Relaxed crystal structures

Ti6CCl14 (Cmce), relaxed in r2SCAN+U:
{"group": "Cmce", "cell": {"a": 13.59, "b": 12.533, "c": 11.167}, "sites": [["Ti", "8f", 0, 0.137, 0.0978], ["Ti", "16g", 0.119, 0.0659, 0.8824], ["C", "4a", 0, 0, 0], ["Cl", "8d", 0.252, 0, 0], ["Cl", "8e", 0.25, 0.3538, 0.25], ["Cl", "8f", 0, 0.1466, 0.7419], ["Cl", "16g", 0.121, 0.0915, 0.2414], ["Cl", "16g", 0.1215, 0.233, 0.9908]]}

Ti7Cl16 (P21/c), relaxed in r2SCAN+U:
{"group": "P2_1/c", "cell": {"a": 7.352, "b": 10.294, "c": 16.301, "beta": 115.08}, "sites": [["Ti", "2a", 0, 0, 0], ["Ti", "4e", 0.1328, 0.2425, 0.371], ["Ti", "4e", 0.2472, 0.01, 0.2591], ["Ti", "4e", 0.3799, 0.7466, 0.1276], ["Cl", "4e", 0.006, 0.7472, 0.5103], ["Cl", "4e", 0.1094, 0.0078, 0.8685], ["Cl", "4e", 0.1153, 0.0086, 0.371], ["Cl", "4e", 0.2335, 0.7392, 0.7479], ["Cl", "4e", 0.2509, 0.2495, 0.7486], ["Cl", "4e", 0.3527, 0.5019, 0.629], ["Cl", "4e", 0.4015, 0.5066, 0.1361], ["Cl", "4e", 0.4757, 0.2368, 0.9848]]}

TiCl4 (P21/c), relaxed in r2SCAN+U:
{"group": "P2_1/c", "cell": {"a": 9.926, "b": 6.638, "c": 9.95, "beta": 102.03}, "sites": [["Ti", "4e", 0.2508, 0.9233, 0.133], ["Cl", "4e", 0.4273, 0.9251, 0.3052], ["Cl", "4e", 0.1917, 0.6131, 0.0771], ["Cl", "4e", 0.3058, 0.077, 0.9584], ["Cl", "4e", 0.0792, 0.0794, 0.1935]]}

TiRuCl6 (Fdd2), relaxed in r2SCAN+U:
{"group": "Fdd2", "cell": {"a": 7.142, "b": 10.04, "c": 19.672}, "sites": [["Ru", "8a", 0, 0, 0.0833], ["Ti", "8a", 0, 0, 0.9359], ["Cl", "16b", 0.2525, 0.0056, 0.0071], ["Cl", "16b", 0.0137, 0.2381, 0.0927], ["Cl", "16b", 0.2376, 0.0135, 0.1702]]}

PtRuCl6 (Fdd2), relaxed in r2SCAN+U:
{"group": "Fdd2", "cell": {"a": 7.135, "b": 9.96, "c": 21.074}, "sites": [["Ru", "8a", 0, 0, 0.0833], ["Pt", "8a", 0, 0, 0.9164], ["Cl", "16b", 0.2227, 0.0004, -0.0003], ["Cl", "16b", 0.0141, 0.2379, 0.0874], ["Cl", "16b", 0.2354, 0.0125, 0.1623]]}

TiOsCl6 (Fdd2), relaxed in r2SCAN+U:
{"group": "Fdd2", "cell": {"a": 7.21, "b": 10.068, "c": 19.363}, "sites": [["Os", "8a", 0, 0, 0.0833], ["Ti", "8a", 0, 0, 0.9426], ["Cl", "16b", 0.2582, 0.0061, 0.0105], ["Cl", "16b", 0.0139, 0.2369, 0.0947], ["Cl", "16b", 0.2328, 0.0123, 0.1728]]}

RhTiCl7 (Pnnn), relaxed in r2SCAN+U:
{"group": "Pnnn", "origin": 1, "cell": {"a": 7.168, "b": 9.893, "c": 13.759}, "sites": [["Rh", "4k", 0, 0, 0.1264], ["Ti", "4e", 0.25, 0.25, 0.25], ["Cl", "4g", 0.2181, 0, 0], ["Cl", "8m", -0.0001, 0.2388, 0.1299], ["Cl", "8m", 0.2369, 0.005, 0.247], ["Cl", "8m", 0.4627, 0.2484, 0.1303]]}

RhTiCl6 (C2), relaxed in r2SCAN+U:
{"group": "C2", "cell": {"a": 7.185, "b": 10.091, "c": 11.128, "beta": 107.81}, "sites": [["Rh", "4c", 0.0801, 0, 0.1635], ["Ti", "4c", 0.0931, 0.7494, 0.6723], ["Cl", "4c", 0.0795, 0.7658, 0.1723], ["Cl", "4c", 0.0839, 0.9939, 0.6828], ["Cl", "4c", 0.0884, 0.2328, 0.1709], ["Cl", "4c", 0.1063, 0.5086, 0.6867], ["Cl", "4c", 0.2203, 0.9994, 0.9982], ["Cl", "4c", 0.2263, 0.7523, 0.5]]}

PdTiCl6 (Fdd2), relaxed in r2SCAN:
{"group": "Fdd2", "cell": {"a": 7.171, "b": 12.055, "c": 20.497}, "sites": [["Pd", "8a", 0, 0, 0.0833], ["Ti", "8a", 0, 0, 0.9072], ["Cl", "16b", 0.211, 0.0298, 0.0001], ["Cl", "16b", 0.0085, 0.267, 0.0913], ["Cl", "16b", 0.2116, 0.0487, 0.1645]]}

TiRuCl7 (Pnn2), relaxed in r2SCAN:
{"group": "Pnn2", "cell": {"a": 7.145, "b": 9.724, "c": 13.577}, "sites": [["Ti", "4c", 0.2339, 0.2388, 0], ["Ru", "2a", 0, 0, 0.1183], ["Ru", "2a", 0, 0, 0.3626], ["Cl", "4c", 0.0061, 0.7523, 0.1193], ["Cl", "4c", 0.0124, 0.7569, 0.3707], ["Cl", "4c", 0.0288, 0.2457, 0.8749], ["Cl", "4c", 0.0391, 0.7461, 0.6138], ["Cl", "4c", 0.2325, 0.0033, 0.2412], ["Cl", "4c", 0.2346, 0.9927, 0.4864], ["Cl", "4c", 0.2377, 0.9957, 0.9949]]}

Rh2Ti3Cl18 (I4122), relaxed in r2SCAN+U:
{"group": "I4_122", "cell": {"a": 15.254, "c": 10.15}, "sites": [["Ti", "4a", 0, 0, 0], ["Rh", "8e", 0.1678, 0.8322, 0], ["Ti", "8f", 0.4236, 0.25, 0.125], ["Cl", "8c", 0, 0, 0.2207], ["Cl", "16g", 0.1607, 0.9882, -0.0004], ["Cl", "16g", 0.1678, 0.8217, 0.2328], ["Cl", "16g", 0.3401, 0.1696, -0.0003], ["Cl", "16g", 0.5056, 0.1661, 0.2468]]}

PdTiCl6 (I4122), relaxed in r2SCAN+U:
{"group": "I4_122", "cell": {"a": 18.562, "c": 13.074}, "sites": [["Pd", "8e", 0.0647, 0.9353, 0], ["Pd", "8e", 0.1941, 0.8059, 0], ["Ti", "16g", 0.4627, 0.1995, 0.3509], ["Cl", "8c", 0, 0, 0.1205], ["Cl", "16g", 0.1286, 0.87, 0.1214], ["Cl", "8f", 0.7381, 0.25, 0.125], ["Cl", "16g", 0.4302, 0.0896, 0.3892], ["Cl", "16g", 0.4883, 0.2563, 0.4922], ["Cl", "16g", 0.3756, 0.257, 0.2749], ["Cl", "16g", 0.5573, 0.1973, 0.2525]]}

PtTiCl6 (I4122), relaxed in r2SCAN+U:
{"group": "I4_122", "cell": {"a": 18.718, "c": 12.994}, "sites": [["Pt", "8e", 0.0648, 0.9352, 0], ["Pt", "8e", 0.1944, 0.8056, 0], ["Ti", "16g", 0.463, 0.1976, 0.3505], ["Cl", "8c", 0, 0, 0.1191], ["Cl", "16g", 0.1295, 0.8706, 0.1201], ["Cl", "8f", 0.7385, 0.25, 0.125], ["Cl", "16g", 0.43, 0.0889, 0.3895], ["Cl", "16g", 0.4894, 0.2533, 0.4923], ["Cl", "16g", 0.3768, 0.2555, 0.2746], ["Cl", "16g", 0.5568, 0.1952, 0.2511]]}

PdTiCl6 (I212121), relaxed in r2SCAN:
{"group": "I2_12_12_1", "cell": {"a": 19.095, "b": 17.634, "c": 13.138}, "sites": [["Pd", "8d", 0.0588, 0.178, 0.1149], ["Pd", "8d", 0.1887, 0.0474, 0.1204], ["Ti", "8d", 0.4654, 0.4171, 0.48], ["Ti", "8d", 0.2323, 0.6946, 0.7578], ["Cl", "4c", 0, 0.25, 0.235], ["Cl", "4c", 0, 0.25, -0.0058], ["Cl", "8d", 0.1167, 0.1074, 0.2371], ["Cl", "8d", 0.1183, 0.1037, -0.0032], ["Cl", "4a", 0.2584, 0, 0.25], ["Cl", "4b", 0.25, 0.9789, 0], ["Cl", "8d", 0.4089, 0.3107, 0.4986], ["Cl", "8d", 0.4751, 0.4722, 0.627], ["Cl", "8d", 0.4071, 0.4932, 0.3818], ["Cl", "8d", 0.5687, 0.3953, 0.4167], ["Cl", "8d", 0.1239, 0.6863, 0.7082], ["Cl", "8d", 0.2988, 0.7112, 0.6247], ["Cl", "8d", 0.2643, 0.5915, 0.8358], ["Cl", "8d", 0.2428, 0.7908, 0.8595]]}

PdTiCl6 (C2), relaxed in r2SCAN:
{"group": "C2", "cell": {"a": 13.097, "b": 26.284, "c": 14.456, "beta": 115.91}, "sites": [["Pd", "4c", 0.065, -0.0102, 0.1278], ["Pd", "4c", 0.1944, 0, 0.3861], ["Pd", "2b", 0, 0.3122, 0.5], ["Pd", "2b", 0, 0.1829, 0.5], ["Pd", "2b", 0, 0.4416, 0.5], ["Pd", "2b", 0, 0.0535, 0.5], ["Ti", "4c", 0.4851, 0.331, 0.2669], ["Ti", "4c", 0.2193, 0.6693, 0.7386], ["Ti", "4c", 0.0214, 0.3813, 0.8402], ["Ti", "4c", 0.6843, 0.1191, 0.1619], ["Cl", "4c", 0.1179, -0.0246, -0.0032], ["Cl", "4c", 0.1194, 0.2475, 0.4984], ["Cl", "4c", 0.2492, 1.0029, 0.2532], ["Cl", "4c", 0.9906, 0.0048, 0.7426], ["Cl", "4c", 0.1205, 0.3768, 0.4991], ["Cl", "4c", 0.1195, 0.1183, 0.4967], ["Cl", "4c", 0.3694, 0.4918, 0.4888], ["Cl", "4c", 0.8805, 0.5035, 0.5108], ["Cl", "4c", 0.5598, 0.2603, 0.3461], ["Cl", "4c", 0.2187, 0.7395, 0.6584], ["Cl", "4c", 0.1317, 0.4154, 0.9877], ["Cl", "4c", 0.6502, 0.0782, 0.0203], ["Cl", "4c", 0.618, 0.3751, 0.2527], ["Cl", "4c", 0.3788, 0.6301, 0.7775], ["Cl", "4c", 0.1238, 0.3633, 0.76], ["Cl", "4c", 0.8658, 0.1328, 0.2437], ["Cl", "4c", 0.3535, 0.3162, 0.1132], ["Cl", "4c", 0.2055, 0.6853, 0.8802], ["Cl", "4c", 0.9466, 0.3112, 0.8619], ["Cl", "4c", 0.599, 0.1924, 0.1301], ["Cl", "4c", 0.4156, 0.3745, 0.3539], ["Cl", "4c", 0.0789, 0.6213, 0.6396], ["Cl", "4c", 0.8886, 0.4345, 0.7492], ["Cl", "4c", 0.6291, 0.0739, 0.2574]]}

PtTiCl6 (Fdd2), relaxed in r2SCAN+U:
{"group": "Fdd2", "cell": {"a": 7.339, "b": 12.387, "c": 20.482}, "sites": [["Pt", "8a", 0, 0, 0.0833], ["Ti", "8a", 0, 0, 0.9057], ["Cl", "16b", 0.2009, 0.0378, 0.0002], ["Cl", "16b", 0.0134, 0.2727, 0.091], ["Cl", "16b", 0.1993, 0.0535, 0.1642]]}
